Relaxed point defects in MgCd3S4 (P-43m)

Each is one defect in a periodic cell, named by the atoms that it adds and removes. Nearby atoms may have rearranged, and its site needn't be the most stable one. Unless it was free, the lattice is the bulk crystal's, which may come from another functional.

One S vacancy (Cd18Mg6S23, charge +2), relaxed in r2SCAN+rVV10:
47
Lattice="-5.7987 -5.7987 5.7987 -5.7987 5.7987 5.7987 -5.7987 0 -11.5974" pbc="T T T"
S -7.229 1.343 -7.219
Cd -8.341 -2.57 -6.14
Mg -5.75 0.039 -5.766
Cd -8.735 2.831 -5.779
S -10.185 1.352 -4.392
S -4.372 1.437 -4.39
S -7.155 -1.384 -4.347
S -13.021 4.359 -4.333
Cd -8.676 0.021 -2.887
Cd -2.918 0.008 -2.924
Cd -11.561 2.832 -2.934
Cd -11.938 -2.567 -2.553
S -15.94 -1.446 -1.441
S -10.148 -1.376 -1.369
S -4.366 -1.387 -1.399
S -12.997 1.344 -1.422
S -7.216 1.445 -1.423
S -10.231 4.359 -1.403
Cd -8.678 -2.888 0.046
Mg -5.826 0.002 -0.034
Cd -8.692 2.879 0.043
Mg -11.546 0.043 0.063
S -13.013 -1.432 1.353
S -7.203 -1.384 1.41
S -4.419 1.41 1.365
S -7.21 4.41 1.406
S -10.154 1.413 1.455
Cd -2.977 0.025 2.839
Cd -5.81 2.875 2.848
Cd -11.569 -2.906 2.896
Cd -5.814 -2.899 2.85
Cd -8.665 -0.003 2.933
Cd -11.528 2.903 2.918
Cd -14.157 -0.35 3.239
S -7.218 -4.354 4.373
S -10.207 -1.385 4.378
S -4.418 -1.423 4.376
S -7.187 1.431 4.4
S -12.979 1.455 4.412
Mg -6.131 5.45 5.464
Cd -8.762 -2.908 5.766
Mg -11.576 0.011 5.822
Mg -5.808 0.001 5.79
Cd -8.717 2.881 5.788
S -7.229 -1.432 7.165
S -10.192 1.428 7.205
Cd -8.732 0.018 8.637

One S vacancy (Cd18Mg6S23, charge -2), relaxed in r2SCAN+rVV10:
47
Lattice="-5.7987 -5.7987 5.7987 -5.7987 5.7987 5.7987 -5.7987 0 -11.5974" pbc="T T T"
Cd -8.762 -0.116 -8.482
S -7.251 1.466 -7.234
S -10.136 -1.616 -6.943
Mg -5.77 0.057 -5.928
Cd -8.673 2.945 -5.785
Mg -11.604 -0.064 -5.719
Mg -11.75 -5.59 -5.572
Cd -8.686 -3.342 -5.257
S -7.118 -1.35 -4.458
S -10.18 1.431 -4.389
S -13.056 -1.369 -4.283
Cd -11.605 -3.579 -3.614
Cd -2.926 -0.012 -2.952
Cd -8.706 -0.08 -2.934
Cd -5.792 2.882 -2.929
Cd -11.547 2.967 -2.881
Cd -14.476 0.057 -2.772
S -10.257 -1.591 -1.636
S -10.048 4.621 -1.64
S -4.385 -1.41 -1.395
S -7.215 1.396 -1.423
S -12.927 1.48 -1.377
S -16.072 -1.249 -1.225
Cd -8.738 3.013 -0.154
Cd -8.698 -2.851 -0.112
Mg -11.52 -0.101 -0.147
Mg -5.788 0.031 0.035
S -10.158 -4.37 1.349
S -10.157 1.429 1.302
S -12.933 -1.392 1.392
S -7.204 -1.406 1.421
S -7.2 4.344 1.409
S -1.51 -1.434 1.467
S -4.397 1.392 1.534
Cd -14.458 0.502 2.446
Cd -8.716 0.036 2.875
Cd -11.599 2.904 2.852
Cd -5.798 -2.858 2.995
Cd -5.76 2.975 3.016
S -7.31 -4.378 4.363
S -10.174 -1.419 4.397
S -12.926 1.414 4.418
S -7.189 1.387 4.416
Mg -11.582 -0.007 5.828
Cd -8.723 2.849 5.836
Cd -8.687 -2.887 5.905
S -10.224 1.405 7.286

One S vacancy (Cd18Mg6S23, charge +1, atomic moments summing to 0.3 μB), relaxed in r2SCAN+rVV10:
47
Lattice="-5.7987 -5.7987 5.7987 -5.7987 5.7987 5.7987 -5.7987 0 -11.5974" pbc="T T T"
S -7.206 -1.42 -10.149
S -10.18 -1.475 -7.158
S -7.191 1.382 -7.236
Cd -8.651 -2.907 -5.763
Mg -11.59 -0.011 -5.799
Mg -5.784 0 -5.791
Cd -8.687 2.868 -5.793
S -12.971 -1.467 -4.403
S -7.194 -1.417 -4.368
S -10.185 1.394 -4.39
S -4.407 1.433 -4.387
Cd -8.677 0.019 -2.895
Cd -2.92 0.015 -2.912
Cd -11.58 2.869 -2.883
Cd -11.602 -2.855 -2.827
S -10.184 4.437 -1.461
S -15.953 -1.423 -1.42
S -10.15 -1.406 -1.399
S -4.372 -1.395 -1.396
S -13.026 1.385 -1.391
S -7.205 1.435 -1.412
Cd -8.675 -2.905 0.03
Mg -11.576 0.007 0.015
Mg -5.808 0.006 -0.008
Cd -8.696 2.932 -0.017
S -13.048 -1.371 1.395
S -7.193 -1.404 1.42
S -10.165 1.426 1.399
S -4.394 1.397 1.417
S -7.212 4.411 1.411
Cd -11.612 -2.865 2.896
Cd -5.779 -2.908 2.874
Cd -8.683 0.012 2.899
Cd -2.944 -0.022 2.914
Cd -14.51 0.076 2.866
Cd -11.553 2.899 2.912
Cd -5.812 2.895 2.877
S -7.203 -4.369 4.389
S -10.183 -1.396 4.382
S -13.009 1.427 4.375
S -7.189 1.412 4.399
Mg -5.949 5.631 5.644
Cd -8.734 -2.91 5.795
Mg -11.599 0.002 5.788
Cd -8.699 2.889 5.794
S -10.174 1.395 7.202
Cd -8.678 -0.017 8.659

One S vacancy (Cd18Mg6S23, charge -1, atomic moments summing to 0.5 μB), relaxed in r2SCAN+rVV10:
47
Lattice="-5.7987 -5.7987 5.7987 -5.7987 5.7987 5.7987 -5.7987 0 -11.5974" pbc="T T T"
S -7.254 -1.405 -10.129
Cd -8.743 -0.09 -8.517
S -7.191 1.459 -7.258
S -10.124 -1.6 -6.984
Mg -5.789 0.013 -5.885
Cd -8.658 2.928 -5.806
Mg -11.59 -0.06 -5.739
Mg -11.681 -5.652 -5.62
Cd -8.804 -3.296 -5.338
S -7.178 -1.419 -4.456
S -10.174 1.427 -4.391
S -4.395 1.429 -4.42
S -12.983 -1.455 -4.304
Cd -11.387 -3.383 -3.37
Cd -8.692 -0.062 -2.928
Cd -2.918 0.02 -2.913
Cd -11.562 2.929 -2.859
Cd -14.447 -0.001 -2.831
S -10.251 -1.574 -1.602
S -10.08 4.592 -1.612
S -4.386 -1.408 -1.397
S -7.216 1.406 -1.427
S -12.992 1.462 -1.361
S -16.042 -1.28 -1.268
Cd -8.699 -2.88 -0.075
Mg -11.554 -0.08 -0.12
Cd -8.721 3.011 -0.128
Mg -5.796 0.025 0.029
S -10.156 1.423 1.303
S -7.199 -1.427 1.421
S -13.009 -1.339 1.401
S -7.208 4.388 1.414
S -4.397 1.39 1.523
Cd -14.609 0.462 2.484
Cd -11.627 -2.87 2.866
Cd -8.704 0.031 2.872
Cd -11.581 2.897 2.856
Cd -5.771 -2.886 2.963
Cd -5.785 2.966 2.987
S -12.997 1.404 4.346
S -7.252 -4.37 4.417
S -10.182 -1.406 4.39
S -7.188 1.387 4.42
Mg -11.608 0.016 5.789
Cd -8.702 2.881 5.828
Cd -8.72 -2.881 5.882
S -10.19 1.388 7.251

One interstitial S atom (Cd18Mg6S25, charge -2), loosely relaxed in r2SCAN+rVV10:
49
Lattice="-5.7987 -5.7987 5.7987 -5.7987 5.7987 5.7987 -5.7987 0 -11.5974" pbc="T T T"
Cd -8.596 -0.024 -8.676
S -10.156 -1.405 -7.21
S -7.279 1.445 -7.096
Cd -8.698 -3.033 -5.803
Mg -5.803 0.008 -5.789
Cd -8.699 3.148 -5.796
S -10.114 1.438 -4.505
S -7.239 -1.409 -4.395
S -4.271 1.263 -4.338
S -10.435 -4.023 -4.11
Cd -11.387 3.158 -3.157
Cd -5.805 -2.861 -2.901
Cd -8.791 -0.025 -2.925
Cd -2.704 -0.084 -2.846
Cd -14.579 0.088 -2.697
Cd -11.803 -2.638 -2.649
Cd -5.597 2.602 -2.641
S -12.765 1.774 -1.7
S -10.112 4.561 -1.485
S -4.314 -1.456 -1.421
S -7.262 1.246 -1.314
S -10.266 -1.237 -1.238
Cd -8.851 2.855 -0.133
Cd -8.802 -2.923 -0.036
Mg -5.796 -0.155 0.002
S -14.492 -0.026 0.002
Mg -17.019 0.065 -0.042
Mg -11.975 0.061 0.041
S -1.328 -1.239 1.233
S -4.326 1.25 1.31
S -7.282 4.302 1.254
S -7.28 -1.459 1.417
S -10.314 1.405 1.365
S -12.684 -1.692 1.753
Cd -5.99 2.608 2.634
Cd -14.419 0.085 2.69
Cd -8.89 -0.082 2.836
Cd -5.786 -2.862 2.894
S -4.713 4.114 4.049
S -7.322 1.266 4.327
S -7.082 -4.394 4.424
S -13.005 1.441 4.385
S -10.112 -1.494 4.536
Mg -11.599 -0.012 5.792
Mg -5.797 0.008 5.783
Cd -8.59 2.875 5.826
Cd -8.539 -2.94 5.919
S -10.191 1.441 7.199
S -7.285 -1.236 7.279

One interstitial S atom (Cd18Mg6S25, charge -1, atomic moments summing to 0.7 μB), relaxed in r2SCAN+rVV10:
49
Lattice="-5.7987 -5.7987 5.7987 -5.7987 5.7987 5.7987 -5.7987 0 -11.5974" pbc="T T T"
Cd -8.584 -0.044 -8.723
S -10.124 -1.369 -7.214
S -7.118 1.334 -7.178
Cd -8.646 -2.874 -5.786
Mg -11.575 -0.01 -5.816
Mg -5.722 -0.015 -5.711
Cd -8.438 2.679 -5.529
S -10.145 -4.254 -4.289
S -7.185 -1.39 -4.323
S -12.95 -1.348 -4.322
S -10.183 1.35 -4.347
S -4.331 1.395 -4.28
Cd -11.511 3.065 -3.025
Cd -2.693 0.009 -2.868
Cd -14.452 0.133 -2.933
Cd -5.785 -2.911 -2.839
Cd -11.581 -2.846 -2.809
Cd -8.739 -0.076 -2.823
Cd -5.628 2.775 -2.598
S -4.347 -1.344 -1.475
S -12.893 1.648 -1.507
S -10.169 4.48 -1.448
S -7.18 -4.348 -1.29
S -10.264 -1.356 -1.269
S -7.241 1.312 -1.323
S -14.818 -0.874 -0.517
Mg -17.124 0.054 -0.144
Cd -8.924 2.765 -0.101
Mg -5.785 -0.085 0.025
Mg -11.925 -0.048 0.005
Cd -8.737 -2.88 0.061
S -7.429 4.277 1.218
S -10.356 1.329 1.394
S -4.324 1.314 1.376
S -7.242 -1.386 1.47
S -12.796 -1.528 1.761
Cd -5.97 2.668 2.679
Cd -5.767 -2.867 2.918
Cd -8.83 -0.015 2.898
Cd -14.399 0.061 2.907
S -7.244 1.341 4.374
S -7.189 -4.25 4.474
S -10.168 -1.341 4.583
Cd -8.59 3.032 5.702
Cd -8.655 -2.836 5.913
Mg -11.604 0.024 6.018
S -10.1 1.632 7.126
S -7.067 4.526 7.051
S -11.017 -0.911 9.187

One interstitial Mg atom (Cd18Mg7S24, charge +2), relaxed in r2SCAN+rVV10:
49
Lattice="-5.7987 -5.7987 5.7987 -5.7987 5.7987 5.7987 -5.7987 0 -11.5974" pbc="T T T"
S -7.183 -1.358 -10.174
S -7.259 1.336 -7.159
Cd -8.678 -2.933 -6.061
Mg -11.589 -5.764 -5.786
Mg -5.828 -0.041 -5.764
Cd -8.74 2.912 -5.846
S -10.223 1.441 -4.424
S -10.097 -4.319 -4.3
S -7.287 -1.516 -4.301
S -4.433 1.325 -4.325
Cd -11.869 -2.928 -2.898
Mg -8.7 -2.909 -2.899
Cd -8.699 0.243 -2.9
Cd -11.626 2.908 -2.924
Cd -2.838 0.001 -2.839
S -7.302 -4.319 -1.5
S -10.113 -1.513 -1.497
S -12.967 1.326 -1.476
S -4.349 -1.394 -1.37
S -7.176 1.441 -1.377
S -10.234 4.332 -1.352
Mg -11.575 -0.037 -0.032
Mg -5.787 0.001 0.016
Cd -8.659 2.911 0.043
Cd -8.724 -2.933 0.26
S -12.965 -1.468 1.352
S -7.193 -1.394 1.433
S -10.14 1.337 1.36
S -4.414 1.444 1.407
S -7.203 4.439 1.4
Cd -11.57 -2.889 2.922
Cd -5.799 -2.914 2.898
Cd -14.499 -0.276 2.899
Cd -8.653 0.01 2.946
Cd -2.946 0.01 2.851
Cd -11.327 2.869 2.9
Cd -5.799 2.941 2.898
S -7.19 -4.351 4.429
S -10.217 -1.356 4.375
S -4.409 -1.392 4.365
S -7.185 1.444 4.391
Cd -8.758 -2.887 5.765
Mg -11.611 0.034 5.787
Mg -5.815 0 5.784
Cd -8.641 2.913 5.827
S -7.253 -1.397 7.168
S -10.208 1.448 7.166
Cd -8.762 0.001 8.635
S -10.198 -1.357 10.196

One interstitial Mg atom (Cd18Mg7S24, charge +1, atomic moments summing to 0.5 μB), relaxed in r2SCAN+rVV10:
49
Lattice="-5.7987 -5.7987 5.7987 -5.7987 5.7987 5.7987 -5.7987 0 -11.5974" pbc="T T T"
S -7.182 -1.359 -10.181
S -7.268 1.326 -7.158
Cd -8.668 -2.926 -6.054
Mg -11.584 -5.756 -5.779
Mg -5.838 -0.04 -5.755
Cd -8.734 2.916 -5.844
S -10.238 1.453 -4.439
S -10.111 -4.315 -4.312
S -7.288 -1.507 -4.299
S -4.434 1.313 -4.313
Cd -11.866 -2.918 -2.892
Mg -8.699 -2.915 -2.9
Cd -8.699 0.256 -2.901
Cd -11.62 2.91 -2.912
Cd -2.846 -0.013 -2.844
S -7.287 -4.316 -1.488
S -10.11 -1.506 -1.5
S -12.967 1.314 -1.486
S -7.161 1.453 -1.362
S -4.337 -1.391 -1.345
S -10.244 4.335 -1.339
Mg -11.563 -0.039 -0.044
Mg -5.784 0.006 0.021
Cd -8.667 2.915 0.042
Cd -8.732 -2.928 0.254
S -12.954 -1.464 1.338
S -7.177 -1.392 1.441
S -10.13 1.326 1.359
S -4.407 1.442 1.413
S -7.19 4.44 1.403
Cd -11.577 -2.887 2.911
Cd -5.798 -2.921 2.898
Cd -14.498 -0.271 2.899
Cd -8.66 -0.002 2.939
Cd -2.94 -0.001 2.859
Cd -11.33 2.881 2.892
Cd -5.799 2.937 2.898
S -7.193 -4.36 4.424
S -10.218 -1.357 4.383
S -4.425 -1.39 4.357
S -7.193 1.442 4.384
Cd -8.76 -2.894 5.758
Mg -11.616 0.042 5.78
Mg -5.819 0.005 5.779
Cd -8.638 2.905 5.835
S -7.265 -1.394 7.144
S -10.205 1.438 7.17
Cd -8.754 -0.013 8.641
S -10.213 -1.357 10.193

S in place of one Mg atom (Cd18Mg5S25, charge -2), loosely relaxed in r2SCAN+rVV10:
48
Lattice="-5.7987 -5.7987 5.7987 -5.7987 5.7987 5.7987 -5.7987 0 -11.5974" pbc="T T T"
Cd -8.516 -0.003 -8.809
S -9.996 -1.328 -7.176
S -7.132 1.399 -7.193
S -10.196 4.402 -7.094
Cd -8.703 2.879 -5.854
Mg -5.805 -0.065 -5.784
Mg -11.551 -0.044 -5.798
Cd -8.725 -3.022 -5.734
S -10.226 -4.496 -4.447
S -7.208 -1.471 -4.361
S -10.141 1.356 -4.368
S -12.903 4.354 -4.439
S -12.927 -1.445 -4.349
S -4.41 1.274 -4.312
Cd -11.45 -2.988 -2.926
Cd -8.692 -0.062 -2.861
Cd -11.62 2.872 -2.935
Cd -14.488 -0.145 -2.79
Cd -2.906 -0.19 -2.719
S -12.969 1.368 -1.393
S -7.215 1.435 -1.434
S -10.185 4.32 -1.382
S -4.51 -1.587 -1.328
S -10.154 -1.462 -1.333
S -1.448 0.685 -0.787
Mg -5.768 0.062 -0.054
Mg -11.599 -0.045 0.026
Cd -8.706 2.856 0.053
Cd -8.704 -2.97 0.154
S -7.202 -1.285 1.317
S -12.998 -1.452 1.434
S -10.188 1.344 1.463
S -4.418 1.392 1.469
S -7.221 4.323 1.484
Cd -5.434 -2.643 2.704
Cd -11.539 -2.894 2.906
Cd -14.577 -0.02 2.853
Cd -11.681 2.775 2.932
Cd -8.699 -0.097 2.986
Cd -5.71 2.926 3.027
S -7.564 -3.49 3.616
S -7.184 1.347 4.401
S -10.279 -1.38 4.496
S -13.098 1.337 4.454
Cd -8.678 -2.915 5.907
Mg -11.67 0.014 5.903
Cd -8.606 2.877 5.863
S -10.097 1.324 7.229

S in place of one Mg atom (Cd18Mg5S25, charge +3, atomic moments summing to 0.7 μB), loosely relaxed in r2SCAN+rVV10:
48
Lattice="-5.7987 -5.7987 5.7987 -5.7987 5.7987 5.7987 -5.7987 0 -11.5974" pbc="T T T"
Cd -8.764 0.167 -8.63
S -7.181 1.385 -7.159
Cd -8.622 -2.856 -5.919
Mg -5.811 -0.01 -5.683
Cd -8.65 2.886 -5.737
S -10.451 -4.505 -4.542
S -7.268 -1.462 -4.363
S -10.183 1.406 -4.416
S -4.372 1.406 -4.31
Cd -2.948 -0.116 -2.93
Cd -8.705 -0.001 -2.886
Cd -5.816 2.892 -2.867
Cd -11.71 -2.823 -2.797
Cd -11.401 2.822 -2.805
S -12.983 1.414 -1.454
S -10.181 -1.431 -1.417
S -4.434 -1.379 -1.384
S -7.248 1.42 -1.403
S -10.217 4.444 -1.371
Cd -8.735 -2.939 0.008
Mg -11.552 0.017 0.001
Mg -5.91 -0.029 0.017
Cd -8.691 2.917 0.018
S -1.247 -1.089 1.236
S -12.978 -1.392 1.391
S -10.168 1.43 1.412
S -4.436 1.379 1.381
S -7.186 4.441 1.394
S -7.248 -1.486 1.456
Cd -5.697 -2.862 2.834
Cd -5.861 2.888 2.836
Cd -8.707 -0.002 2.882
Cd -11.595 2.884 2.886
Cd -14.403 -0.142 2.978
S -10.186 -1.401 4.379
S -4.364 -1.405 4.359
S -13.043 1.43 4.355
S -7.181 1.405 4.367
S -7.082 -4.484 4.636
Cd -8.775 2.824 5.605
Mg -11.6 0.039 5.755
Mg -5.784 0.01 5.775
S -5.874 -5.689 5.867
Cd -8.821 -2.819 5.898
S -7.173 -1.43 7.162
S -10.144 1.43 7.183
Cd -8.623 0.038 8.613
S -10.03 -1.533 10.026

S in place of one Mg atom (Cd18Mg5S25, charge -1, atomic moments summing to 0.6 μB), loosely relaxed in r2SCAN+rVV10:
48
Lattice="-5.7987 -5.7987 5.7987 -5.7987 5.7987 5.7987 -5.7987 0 -11.5974" pbc="T T T"
Cd -8.595 -0.041 -8.709
S -10.127 -1.378 -7.154
S -7.194 1.42 -7.187
S -10.171 4.333 -7.157
Mg -11.582 0.005 -5.77
Mg -5.817 -0.025 -5.821
Cd -8.692 2.894 -5.765
Cd -8.748 -2.977 -5.689
S -10.235 -4.45 -4.394
S -7.199 -1.422 -4.379
S -4.41 1.363 -4.408
S -12.961 -1.379 -4.311
S -10.169 1.385 -4.345
S -12.972 4.322 -4.348
Cd -2.96 -0.196 -2.964
Cd -11.505 -2.961 -2.899
Cd -8.693 -0.041 -2.879
Cd -11.606 2.874 -2.863
Cd -14.515 -0.044 -2.781
S -4.408 -1.485 -1.37
S -10.186 -1.407 -1.358
S -7.188 1.399 -1.425
S -10.17 4.369 -1.388
S -13.007 1.403 -1.348
S -0.886 0.157 -0.863
Cd -8.707 -2.919 0.032
Mg -11.617 -0.018 0.039
Mg -5.771 0.016 -0.024
Cd -8.695 2.865 -0.018
S -7.203 -1.367 1.378
S -10.186 1.403 1.424
S -4.345 1.369 1.41
S -7.164 4.31 1.393
S -12.999 -1.421 1.464
Cd -5.643 -2.751 2.829
Cd -11.56 -2.918 2.893
Cd -14.555 0.039 2.874
Cd -8.686 0.004 2.911
Cd -11.629 2.867 2.91
Cd -5.718 2.878 2.953
S -7.579 -3.981 4.009
S -10.216 -1.369 4.399
S -13.026 1.397 4.417
S -7.198 1.387 4.399
Mg -11.622 0.017 5.826
Cd -8.757 -2.752 5.947
Cd -8.644 2.881 5.872
S -10.18 1.365 7.252

S in place of one Cd atom (Cd17Mg6S25, charge +4), loosely relaxed in r2SCAN+rVV10:
48
Lattice="-5.7987 -5.7987 5.7987 -5.7987 5.7987 5.7987 -5.7987 0 -11.5974" pbc="T T T"
S -7.01 1.762 -7.522
Cd -8.522 -2.717 -5.935
Mg -11.513 -0.022 -5.835
Mg -5.627 0.038 -5.819
Cd -8.871 3.082 -5.668
S -7.082 -1.363 -4.459
S -10.17 1.363 -4.404
S -4.414 1.476 -4.355
S -12.992 4.357 -4.346
S -10.381 -4.036 -4.069
S -12.821 -1.699 -4.067
Cd -8.534 0.067 -3.046
S -11.598 -2.869 -2.897
Cd -2.898 0.011 -2.898
Cd -11.595 2.838 -2.9
Cd -5.814 2.899 -2.8
S -10.366 -1.691 -1.716
S -10.206 4.359 -1.451
S -4.358 -1.398 -1.41
S -13.024 1.361 -1.398
S -7.266 1.38 -1.391
Mg -11.679 -0.025 0.034
Mg -5.815 -0.023 -0.031
Mg -0.172 0.038 0.027
Cd -8.714 2.894 0.028
Cd -8.555 -3.071 0.107
S -10.174 1.314 1.339
S -13.028 -1.423 1.443
S -7.238 -1.399 1.371
S -4.497 1.457 1.446
S -7.244 4.397 1.411
Cd -3.051 -0.097 2.684
Cd -5.791 -2.896 2.795
Cd -11.452 2.899 2.839
Cd -8.7 -0.024 2.9
Cd -5.947 2.898 2.959
Cd -14.349 -0.094 3.112
S -7.181 -4.322 4.359
S -10.171 -1.397 4.425
S -4.371 -1.426 4.354
S -12.901 1.456 4.354
S -7.225 1.312 4.461
S -4.52 4.434 4.46
Cd -8.857 -3.078 5.674
Mg -11.59 -0.023 5.833
Cd -8.684 2.897 5.765
S -10.135 1.385 7.186
Cd -8.878 0.082 8.852

Mg in place of one S atom (Cd18Mg7S23, charge +2), loosely relaxed in r2SCAN+rVV10:
48
Lattice="-5.7987 -5.7987 5.7987 -5.7987 5.7987 5.7987 -5.7987 0 -11.5974" pbc="T T T"
S -7.239 -1.419 -10.14
S -7.207 1.375 -7.245
S -10.128 -1.549 -7.08
Mg -5.832 -0.045 -5.838
Cd -8.694 2.896 -5.842
Cd -8.887 -3.244 -5.661
S -12.945 -1.527 -4.389
S -10.25 1.448 -4.442
S -4.535 1.399 -4.357
S -7.257 -1.501 -4.322
Cd -11.55 -3.117 -3.032
Cd -2.951 0.038 -2.922
Cd -8.691 0.271 -2.939
Cd -11.624 2.896 -2.858
Mg -8.601 -2.806 -2.806
S -7.279 -4.325 -1.491
S -10.095 -1.482 -1.469
S -10.176 4.494 -1.531
S -4.333 -1.407 -1.369
S -13.043 1.375 -1.39
S -7.182 1.458 -1.387
Cd -8.699 3.007 -0.077
Mg -11.614 -0.037 -0.028
Mg -5.8 -0.012 -0.003
Cd -8.685 -2.955 0.282
S -10.117 1.372 1.292
S -13.11 -1.332 1.391
S -4.397 1.368 1.429
S -7.241 4.44 1.401
S -7.154 -1.415 1.463
Cd -14.819 0.196 2.53
Cd -5.828 2.886 2.839
Cd -5.721 -2.924 2.915
Cd -11.668 -2.783 2.909
Cd -8.666 0.02 2.906
Cd -11.31 2.849 2.889
Cd -2.977 -0.062 2.956
S -7.25 -4.341 4.364
S -10.197 -1.363 4.378
S -7.174 1.403 4.397
Mg -6.111 5.517 5.503
Cd -8.771 -2.903 5.81
Mg -5.802 -0.068 5.784
Mg -11.626 0.015 5.776
Cd -8.685 2.835 5.83
S -10.186 1.359 7.203
Cd -8.648 -0.055 8.637
S -10.178 -1.419 10.139

Mg in place of one S atom (Cd18Mg7S23, charge +4), relaxed in r2SCAN+rVV10:
48
Lattice="-5.7987 -5.7987 5.7987 -5.7987 5.7987 5.7987 -5.7987 0 -11.5974" pbc="T T T"
S -7.178 -1.235 -10.107
S -7.164 1.311 -7.507
S -10.255 -1.718 -6.903
Cd -8.141 -2.713 -6.026
Mg -5.645 0.078 -5.901
Cd -8.642 2.755 -5.862
Mg -11.618 -0.086 -5.685
S -7.019 -1.286 -4.394
S -10.119 1.346 -4.434
Cd -11.413 2.933 -2.998
Cd -14.438 -0.029 -2.947
Cd -2.951 0.016 -2.946
Cd -8.524 0.121 -2.919
Cd -11.744 -2.375 -2.324
S -12.835 1.351 -1.551
S -15.837 -1.53 -1.507
S -10.078 4.413 -1.473
S -7.142 -4.28 -1.433
S -4.272 -1.389 -1.354
S -7.075 1.488 -1.373
S -9.928 -1.232 -1.292
Mg -5.751 -0.033 -0.009
Cd -8.578 2.972 0.029
Cd -8.536 -2.838 0.092
Mg -11.428 0.139 0.067
S -12.949 -1.424 1.202
S -10.104 -4.327 1.355
S -4.19 1.337 1.388
Mg -1.609 1.406 1.445
S -10.051 1.523 1.444
S -7.064 -1.386 1.54
S -7.099 4.44 1.511
Cd -11.585 -2.902 2.784
Cd -5.701 2.776 2.819
Cd -8.563 0.121 2.901
Cd -11.459 2.965 2.912
Cd -5.808 -3.023 2.971
Cd -14.032 -0.296 3.11
Cd -3.267 -0.343 3.099
S -10.336 -1.177 4.201
S -7.088 1.447 4.495
S -7.254 -4.384 4.609
Mg -6.269 5.082 5.114
Cd -9.044 -2.694 5.513
Mg -11.6 0.112 5.848
Cd -8.689 2.873 5.856
S -7.224 -1.713 7.198
S -10.125 1.415 7.274

Mg in place of one S atom (Cd18Mg7S23, charge -2), loosely relaxed in r2SCAN+rVV10:
48
Lattice="-5.7987 -5.7987 5.7987 -5.7987 5.7987 5.7987 -5.7987 0 -11.5974" pbc="T T T"
Cd -8.745 -0.082 -8.562
S -7.299 1.409 -7.128
S -10.113 -1.505 -7.015
Cd -9.372 -4.096 -5.943
Mg -5.899 -0.032 -5.829
Cd -8.72 2.974 -5.812
Mg -11.577 -0.053 -5.734
S -4.48 1.439 -4.452
S -10.182 1.471 -4.382
S -12.925 -1.457 -4.29
S -7.267 -1.401 -4.264
Cd -11.737 -3.959 -3.588
Mg -9.106 -2.741 -3.315
Cd -3.007 -0.009 -3.002
Cd -11.574 3.009 -2.916
Cd -14.388 -0.023 -2.843
Cd -8.594 0.302 -2.832
S -10.013 -1.379 -1.473
S -12.839 1.44 -1.454
S -10.134 4.555 -1.498
S -4.358 -1.422 -1.383
S -7.092 1.559 -1.307
Mg -11.55 -0.032 -0.074
Cd -8.768 3.012 -0.05
Mg -5.755 0.001 0.024
Cd -8.638 -2.885 0.078
S -1.441 -1.366 1.375
S -13.024 -1.327 1.41
S -10.158 1.415 1.378
S -4.335 1.369 1.425
S -7.213 4.366 1.431
S -7.146 -1.384 1.473
Cd -14.66 0.395 2.584
Cd -11.578 -2.784 2.867
Cd -8.683 0.024 2.916
Cd -5.785 2.823 2.893
Cd -11.545 2.874 2.929
Cd -5.727 -2.874 3.03
S -7.391 -4.35 4.242
S -10.159 -1.376 4.432
S -7.191 1.381 4.434
S -4.468 4.38 4.354
S -12.929 1.432 4.484
Mg -5.911 -5.664 5.683
Cd -8.629 -2.858 5.875
Mg -11.564 0.009 5.88
Cd -8.691 2.849 5.861
S -10.17 1.397 7.301

Mg in place of one S atom (Cd18Mg7S23, charge -4), loosely relaxed in r2SCAN+rVV10:
48
Lattice="-5.7987 -5.7987 5.7987 -5.7987 5.7987 5.7987 -5.7987 0 -11.5974" pbc="T T T"
Cd -8.537 0.148 -8.671
S -10.096 -1.149 -7.182
S -7.169 1.551 -7.096
Cd -9.507 -3.735 -5.854
Mg -5.917 -0.016 -5.767
Mg -11.58 5.793 -5.771
Mg -11.57 0.085 -5.743
Cd -8.659 3.071 -5.744
S -4.4 1.393 -4.412
S -13.038 -1.203 -4.324
S -10.157 1.529 -4.346
S -7.239 -1.422 -4.237
Cd -11.639 -3.683 -3.77
Mg -8.919 -3.038 -3.114
Cd -2.923 -0.036 -2.964
Cd -8.64 0.209 -2.865
Cd -11.568 3.059 -2.852
Cd -14.509 0.137 -2.746
S -7.301 -4.335 -1.501
S -9.955 -1.418 -1.402
S -4.362 -1.442 -1.4
S -12.838 1.461 -1.379
S -7.1 1.482 -1.326
S -10.174 4.471 -1.282
Mg -11.527 -0.074 -0.076
Mg -5.767 -0.049 0.021
Cd -8.758 2.905 -0.013
Cd -8.582 -2.886 0.168
S -4.338 1.39 1.318
S -10.123 1.326 1.427
S -7.206 4.357 1.366
S -12.878 -1.335 1.478
S -7.055 -1.448 1.557
Cd -15.374 -0.036 2.023
Cd -5.776 2.8 2.808
Cd -11.525 -2.85 2.884
Cd -8.65 -0.063 2.943
Cd -11.489 2.859 2.886
Cd -5.588 -2.927 3.225
S -7.326 -4.431 4.327
S -4.457 4.298 4.275
S -7.236 1.44 4.379
S -10.158 -1.4 4.463
Mg -11.704 0.035 5.716
Cd -8.533 -2.838 5.901
Cd -8.795 2.77 5.879
S -10.352 1.361 7.234
S -7.338 4.306 7.169
